Relaxed structures from a DFT study of BAs (F-43m); in shear on (111) along [11-2]

They can include metastable forms, forms that only their symmetry keeps from distorting, and reference structures, such as a clean host or a free molecule. Many lattices were held, and may come from another functional.

The crystal (BAs), relaxed in r2SCAN with its shear strain held at 1.4% and its other strains free:
{"group": "Cm", "cell": {"a": 5.836, "b": 3.388, "c": 3.406, "beta": 125.5}, "sites": [["As", "2a", 0.2502, 0.5, 0.2504], ["B", "2a", 0.4998, 0.5, 0.9996]]}

The crystal (BAs), relaxed in r2SCAN with its shear strain held at 3.5% and its other strains free:
{"group": "Cm", "cell": {"a": 5.8, "b": 3.394, "c": 3.438, "beta": 125.91}, "sites": [["As", "2a", 0.2505, 0.5, 0.2509], ["B", "2a", 0.4995, 0.5, 0.9991]]}

The crystal (BAs), relaxed in r2SCAN with its shear strain held at 7% and its other strains free:
{"group": "Cm", "cell": {"a": 5.749, "b": 3.404, "c": 3.495, "beta": 126.69}, "sites": [["As", "2a", 0.2512, 0.5, 0.2518], ["B", "2a", 0.4988, 0.5, 0.9982]]}

The crystal (BAs), relaxed in r2SCAN with its shear strain held at 10.5% and its other strains free:
{"group": "Cm", "cell": {"a": 5.707, "b": 3.415, "c": 3.553, "beta": 127.6}, "sites": [["As", "2a", 0.2518, 0.5, 0.2524], ["B", "2a", 0.4982, 0.5, 0.9976]]}

The crystal (BAs), relaxed in r2SCAN with its shear strain held at 14% and its other strains free:
{"group": "Cm", "cell": {"a": 5.673, "b": 3.424, "c": 3.612, "beta": 128.59}, "sites": [["As", "2a", 0.2526, 0.5, 0.2532], ["B", "2a", 0.4974, 0.5, 0.9968]]}

The crystal (BAs), relaxed in r2SCAN with its shear strain held at 17.5% and its other strains free:
{"group": "Cm", "cell": {"a": 5.646, "b": 3.434, "c": 3.672, "beta": 129.66}, "sites": [["As", "2a", 0.2537, 0.5, 0.2542], ["B", "2a", 0.4963, 0.5, 0.9958]]}

The crystal (BAs), relaxed in r2SCAN with its shear strain held at 21% and its other strains free:
{"group": "Cm", "cell": {"a": 5.625, "b": 3.442, "c": 3.732, "beta": 130.79}, "sites": [["As", "2a", 0.2549, 0.5, 0.2554], ["B", "2a", 0.4951, 0.5, 0.9946]]}

The crystal (BAs), relaxed in r2SCAN with its shear strain held at 24.5% and its other strains free:
{"group": "Cm", "cell": {"a": 5.608, "b": 3.452, "c": 3.791, "beta": 131.94}, "sites": [["As", "2a", 0.2562, 0.5, 0.2565], ["B", "2a", 0.4938, 0.5, 0.9935]]}

The crystal (BAs), relaxed in r2SCAN with its shear strain held at 28% and its other strains free:
{"group": "Cm", "cell": {"a": 5.595, "b": 3.46, "c": 3.851, "beta": 133.09}, "sites": [["As", "2a", 0.2577, 0.5, 0.258], ["B", "2a", 0.4923, 0.5, 0.992]]}

The crystal (BAs), relaxed in r2SCAN with its shear strain held at 31.5% and its other strains free:
{"group": "Cm", "cell": {"a": 5.589, "b": 3.468, "c": 3.912, "beta": 134.26}, "sites": [["As", "2a", 0.2593, 0.5, 0.2595], ["B", "2a", 0.4907, 0.5, 0.9905]]}

The crystal (BAs), relaxed in r2SCAN with its shear strain held at 35% and its other strains free:
{"group": "Cm", "cell": {"a": 5.579, "b": 3.472, "c": 3.922, "beta": 134.57}, "sites": [["As", "2a", 0.5, 0, 0.7387], ["B", "2a", 0, 0, 0.0113]]}

The crystal (BAs), relaxed in r2SCAN with its shear strain held at 38.5% and its other strains free:
{"group": "Cm", "cell": {"a": 5.557, "b": 3.475, "c": 3.846, "beta": 133.38}, "sites": [["As", "2a", 0.4996, 0, 0.7363], ["B", "2a", 0.0004, 0, 0.0137]]}

The crystal (BAs), relaxed in r2SCAN with its shear strain held at 45.5% and its other strains free:
{"group": "Cm", "cell": {"a": 5.535, "b": 3.469, "c": 3.709, "beta": 131.0}, "sites": [["As", "2a", 0.4992, 0, 0.7307], ["B", "2a", 0.0008, 0, 0.0193]]}

The crystal (BAs), relaxed in r2SCAN with its shear strain held at 49% and its other strains free:
{"group": "Cm", "cell": {"a": 5.532, "b": 3.462, "c": 3.648, "beta": 129.78}, "sites": [["As", "2a", 0.4995, 0, 0.728], ["B", "2a", 0.0005, 0, 0.022]]}

The crystal (BAs), relaxed in r2SCAN with its shear strain held at 42% and its other strains free:
{"group": "Cm", "cell": {"a": 5.542, "b": 3.474, "c": 3.774, "beta": 132.19}, "sites": [["As", "2a", 0.4996, 0, 0.7338], ["B", "2a", 0.0004, 0, 0.0162]]}

The crystal (BAs), relaxed in PBEsol with the lattice free:
{"group": "F-43m", "cell": {"a": 4.767}, "sites": [["As", "4c", 0.25, 0.25, 0.25], ["B", "4a", 0, 0, 0]]}

The crystal (BAs), relaxed in PBEsol with its shear strain held at 1.4% and its other strains free:
{"group": "Cm", "cell": {"a": 5.813, "b": 3.374, "c": 3.392, "beta": 125.51}, "sites": [["As", "2a", 0.2502, 0.5, 0.2504], ["B", "2a", 0.4998, 0.5, 0.9996]]}

The crystal (BAs), relaxed in PBEsol with its shear strain held at 3.5% and its other strains free:
{"group": "Cm", "cell": {"a": 5.777, "b": 3.381, "c": 3.424, "beta": 125.92}, "sites": [["As", "2a", 0.2506, 0.5, 0.2511], ["B", "2a", 0.4994, 0.5, 0.9989]]}

The crystal (BAs), relaxed in PBEsol with its shear strain held at 7% and its other strains free:
{"group": "Cm", "cell": {"a": 5.725, "b": 3.391, "c": 3.48, "beta": 126.71}, "sites": [["As", "2a", 0.2513, 0.5, 0.252], ["B", "2a", 0.4987, 0.5, 0.998]]}

The crystal (BAs), relaxed in PBEsol with its shear strain held at 10.5% and its other strains free:
{"group": "Cm", "cell": {"a": 5.682, "b": 3.403, "c": 3.537, "beta": 127.63}, "sites": [["As", "2a", 0.252, 0.5, 0.2527], ["B", "2a", 0.498, 0.5, 0.9973]]}

The crystal (BAs), relaxed in PBEsol with its shear strain held at 14% and its other strains free:
{"group": "Cm", "cell": {"a": 5.646, "b": 3.412, "c": 3.594, "beta": 128.63}, "sites": [["As", "2a", 0.253, 0.5, 0.2538], ["B", "2a", 0.497, 0.5, 0.9962]]}

The crystal (BAs), relaxed in PBEsol with its shear strain held at 17.5% and its other strains free:
{"group": "Cm", "cell": {"a": 5.616, "b": 3.423, "c": 3.652, "beta": 129.71}, "sites": [["As", "2a", 0.2542, 0.5, 0.255], ["B", "2a", 0.4958, 0.5, 0.995]]}

The crystal (BAs), relaxed in PBEsol with its shear strain held at 21% and its other strains free:
{"group": "Cm", "cell": {"a": 5.592, "b": 3.432, "c": 3.709, "beta": 130.84}, "sites": [["As", "2a", 0.2556, 0.5, 0.2562], ["B", "2a", 0.4944, 0.5, 0.9938]]}

The crystal (BAs), relaxed in PBEsol with its shear strain held at 24.5% and its other strains free:
{"group": "Cm", "cell": {"a": 5.571, "b": 3.442, "c": 3.767, "beta": 131.98}, "sites": [["As", "2a", 0.2571, 0.5, 0.2577], ["B", "2a", 0.4929, 0.5, 0.9923]]}

The crystal (BAs), relaxed in PBEsol with its shear strain held at 28% and its other strains free:
{"group": "Cm", "cell": {"a": 5.554, "b": 3.45, "c": 3.824, "beta": 133.14}, "sites": [["As", "2a", 0.2587, 0.5, 0.2592], ["B", "2a", 0.4913, 0.5, 0.9908]]}

The crystal (BAs), relaxed in PBEsol with its shear strain held at 31.5% and its other strains free:
{"group": "Cm", "cell": {"a": 5.542, "b": 3.458, "c": 3.882, "beta": 134.31}, "sites": [["As", "2a", 0.2607, 0.5, 0.2609], ["B", "2a", 0.4893, 0.5, 0.9891]]}

The crystal (BAs), relaxed in PBEsol with its shear strain held at 35% and its other strains free:
{"group": "Cm", "cell": {"a": 5.527, "b": 3.463, "c": 3.882, "beta": 134.51}, "sites": [["As", "2a", 0.4999, 0, 0.7371], ["B", "2a", 0.0001, 0, 0.0129]]}

The crystal (BAs), relaxed in PBEsol with its shear strain held at 38.5% and its other strains free:
{"group": "Cm", "cell": {"a": 5.505, "b": 3.463, "c": 3.804, "beta": 133.32}, "sites": [["As", "2a", 0.4994, 0, 0.7342], ["B", "2a", 0.0006, 0, 0.0158]]}

The crystal (BAs), relaxed in PBEsol with its shear strain held at 42% and its other strains free:
{"group": "Cm", "cell": {"a": 5.482, "b": 3.464, "c": 3.726, "beta": 132.12}, "sites": [["As", "2a", 0.4992, 0, 0.7308], ["B", "2a", 0.0008, 0, 0.0192]]}

The crystal (BAs), relaxed in PBEsol with its shear strain held at 45.5% and its other strains free:
{"group": "Cm", "cell": {"a": 5.468, "b": 3.465, "c": 3.653, "beta": 130.93}, "sites": [["As", "2a", 0.4987, 0, 0.7272], ["B", "2a", 0.0013, 0, 0.0228]]}

The crystal (BAs), relaxed in PBEsol with its shear strain held at 52.5% and its other strains free:
{"group": "Cm", "cell": {"a": 5.445, "b": 3.461, "c": 3.515, "beta": 128.43}, "sites": [["As", "2a", 0.4977, 0, 0.7193], ["B", "2a", 0.0023, 0, 0.0307]]}

The crystal (BAs), relaxed in PBEsol with its shear strain held at 56% and its other strains free:
{"group": "Cm", "cell": {"a": 5.434, "b": 3.455, "c": 3.448, "beta": 127.13}, "sites": [["As", "2a", 0.4971, 0, 0.7143], ["B", "2a", 0.0029, 0, 0.0357]]}

The crystal (BAs), relaxed in PBEsol with its shear strain held at 49% and its other strains free:
{"group": "Cm", "cell": {"a": 5.453, "b": 3.463, "c": 3.582, "beta": 129.68}, "sites": [["As", "2a", 0.498, 0, 0.7233], ["B", "2a", 0.002, 0, 0.0267]]}

The crystal (BAs), relaxed in RPBE with the lattice free:
{"group": "F-43m", "cell": {"a": 4.839}, "sites": [["As", "4c", 0.25, 0.25, 0.25], ["B", "4a", 0, 0, 0]]}

The crystal (BAs), relaxed in RPBE with its shear strain held at 1.4% and its other strains free:
{"group": "Cm", "cell": {"a": 5.901, "b": 3.425, "c": 3.444, "beta": 125.5}, "sites": [["As", "2a", 0.2502, 0.5, 0.2504], ["B", "2a", 0.4998, 0.5, 0.9996]]}

The crystal (BAs), relaxed in RPBE with its shear strain held at 3.5% and its other strains free:
{"group": "Cm", "cell": {"a": 5.865, "b": 3.431, "c": 3.477, "beta": 125.91}, "sites": [["As", "2a", 0.2505, 0.5, 0.2509], ["B", "2a", 0.4995, 0.5, 0.9991]]}

The crystal (BAs), relaxed in RPBE with its shear strain held at 7% and its other strains free:
{"group": "Cm", "cell": {"a": 5.813, "b": 3.441, "c": 3.534, "beta": 126.69}, "sites": [["As", "2a", 0.2511, 0.5, 0.2517], ["B", "2a", 0.4989, 0.5, 0.9983]]}

The crystal (BAs), relaxed in RPBE with its shear strain held at 10.5% and its other strains free:
{"group": "Cm", "cell": {"a": 5.77, "b": 3.451, "c": 3.592, "beta": 127.59}, "sites": [["As", "2a", 0.2518, 0.5, 0.2524], ["B", "2a", 0.4982, 0.5, 0.9976]]}

The crystal (BAs), relaxed in RPBE with its shear strain held at 14% and its other strains free:
{"group": "Cm", "cell": {"a": 5.737, "b": 3.462, "c": 3.653, "beta": 128.6}, "sites": [["As", "2a", 0.2525, 0.5, 0.253], ["B", "2a", 0.4975, 0.5, 0.997]]}

The crystal (BAs), relaxed in RPBE with its shear strain held at 17.5% and its other strains free:
{"group": "Cm", "cell": {"a": 5.708, "b": 3.471, "c": 3.712, "beta": 129.66}, "sites": [["As", "2a", 0.2536, 0.5, 0.2541], ["B", "2a", 0.4964, 0.5, 0.9959]]}

The crystal (BAs), relaxed in RPBE with its shear strain held at 21% and its other strains free:
{"group": "Cm", "cell": {"a": 5.684, "b": 3.481, "c": 3.772, "beta": 130.78}, "sites": [["As", "2a", 0.2548, 0.5, 0.2553], ["B", "2a", 0.4952, 0.5, 0.9947]]}

The crystal (BAs), relaxed in RPBE with its shear strain held at 24.5% and its other strains free:
{"group": "Cm", "cell": {"a": 5.667, "b": 3.491, "c": 3.832, "beta": 131.93}, "sites": [["As", "2a", 0.2561, 0.5, 0.2565], ["B", "2a", 0.4939, 0.5, 0.9935]]}

The crystal (BAs), relaxed in RPBE with its shear strain held at 28% and its other strains free:
{"group": "Cm", "cell": {"a": 5.653, "b": 3.498, "c": 3.891, "beta": 133.11}, "sites": [["As", "2a", 0.2577, 0.5, 0.2581], ["B", "2a", 0.4923, 0.5, 0.9919]]}

The crystal (BAs), relaxed in RPBE with its shear strain held at 31.5% and its other strains free:
{"group": "Cm", "cell": {"a": 5.643, "b": 3.506, "c": 3.951, "beta": 134.27}, "sites": [["As", "2a", 0.2595, 0.5, 0.2597], ["B", "2a", 0.4905, 0.5, 0.9903]]}

The crystal (BAs), relaxed in RPBE with its shear strain held at 35% and its other strains free:
{"group": "Cm", "cell": {"a": 5.632, "b": 3.509, "c": 3.958, "beta": 134.55}, "sites": [["As", "2a", 0.5, 0, 0.7384], ["B", "2a", 0, 0, 0.0116]]}

The crystal (BAs), relaxed in RPBE with its shear strain held at 38.5% and its other strains free:
{"group": "Cm", "cell": {"a": 5.61, "b": 3.51, "c": 3.88, "beta": 133.36}, "sites": [["As", "2a", 0.4995, 0, 0.7358], ["B", "2a", 0.0005, 0, 0.0142]]}

The crystal (BAs), relaxed in RPBE with its shear strain held at 45.5% and its other strains free:
{"group": "Cm", "cell": {"a": 5.583, "b": 3.505, "c": 3.737, "beta": 130.98}, "sites": [["As", "2a", 0.4991, 0, 0.7298], ["B", "2a", 0.0009, 0, 0.0202]]}

The crystal (BAs), relaxed in RPBE with its shear strain held at 49% and its other strains free:
{"group": "Cm", "cell": {"a": 5.577, "b": 3.498, "c": 3.672, "beta": 129.76}, "sites": [["As", "2a", 0.4998, 0, 0.7273], ["B", "2a", 0.0002, 0, 0.0227]]}

The crystal (BAs), relaxed in RPBE with its shear strain held at 42% and its other strains free:
{"group": "Cm", "cell": {"a": 5.593, "b": 3.509, "c": 3.806, "beta": 132.16}, "sites": [["As", "2a", 0.4994, 0, 0.7329], ["B", "2a", 0.0006, 0, 0.0171]]}
